Relaxed crystal structures

Cs2CrO3 (Cmce), relaxed in r2SCAN+U:
{"group": "Cmce", "cell": {"a": 5.968, "b": 12.636, "c": 13.84}, "sites": [["Cs", "8f", 0, 0.6338, 0.0739], ["Cs", "8f", 0, 0.9428, 0.1372], ["Cr", "8f", 0, 0.7587, 0.3241], ["O", "8e", 0.25, 0.7311, 0.25], ["O", "8f", 0, 0.8909, 0.3554], ["O", "8f", 0, 0.679, 0.4246]]}

Rb2CrO3 (Cmce), relaxed in r2SCAN+U:
{"group": "Cmce", "cell": {"a": 5.816, "b": 11.861, "c": 13.204}, "sites": [["Rb", "8f", 0, 0.6316, 0.0759], ["Rb", "8f", 0, 0.94, 0.1376], ["Cr", "8f", 0, 0.7555, 0.3298], ["O", "8e", 0.25, 0.7241, 0.25], ["O", "8f", 0, 0.8968, 0.3606], ["O", "8f", 0, 0.67, 0.4349]]}

Ca2CrO4Cl (Pbcm), relaxed in r2SCAN+U:
{"group": "Pbcm", "cell": {"a": 6.238, "b": 7.099, "c": 10.962}, "sites": [["Ca", "4c", 0.6193, 0.25, 0], ["Ca", "4d", 0.1397, 0.4706, 0.25], ["Cr", "4c", 0.1228, 0.25, 0], ["Cl", "4d", 0.4745, 0.1738, 0.25], ["O", "8e", 0.9565, 0.2369, 0.1227], ["O", "8e", 0.2896, 0.4307, 0.0334]]}

La2CrO5 (Pnma), relaxed in r2SCAN+U:
{"group": "Pnma", "cell": {"a": 10.919, "b": 4.013, "c": 11.045}, "sites": [["La", "4c", 0.0875, 0.25, 0.2135], ["La", "4c", 0.1382, 0.25, 0.5597], ["Cr", "4c", 0.1991, 0.25, 0.8676], ["O", "4c", 0.4885, 0.25, 0.0998], ["O", "4c", 0.2272, 0.25, 0.0284], ["O", "4c", 0.2929, 0.25, 0.733], ["O", "4c", 0.5475, 0.25, 0.6802], ["O", "4c", 0.2654, 0.25, 0.3706]]}

Y2CrO5 (Pnma), relaxed in r2SCAN+U:
{"group": "Pnma", "cell": {"a": 10.157, "b": 3.786, "c": 10.9}, "sites": [["Y", "4c", 0.1091, 0.25, 0.2216], ["Y", "4c", 0.1397, 0.25, 0.552], ["Cr", "4c", 0.1776, 0.25, 0.876], ["O", "4c", 0.492, 0.25, 0.1044], ["O", "4c", 0.2276, 0.25, 0.0362], ["O", "4c", 0.2654, 0.25, 0.7309], ["O", "4c", 0.5112, 0.25, 0.6562], ["O", "4c", 0.2755, 0.25, 0.3783]]}

Rb2CrO3 (Pbcn), relaxed in r2SCAN+U:
{"group": "Pbcn", "cell": {"a": 10.275, "b": 7.335, "c": 5.423}, "sites": [["Rb", "8d", 0.1613, 0.3552, 0.6993], ["Cr", "4c", 0, 0.0736, 0.25], ["O", "4c", 0, 0.3119, 0.25], ["O", "8d", 0.1154, 0.9645, 0.4527]]}
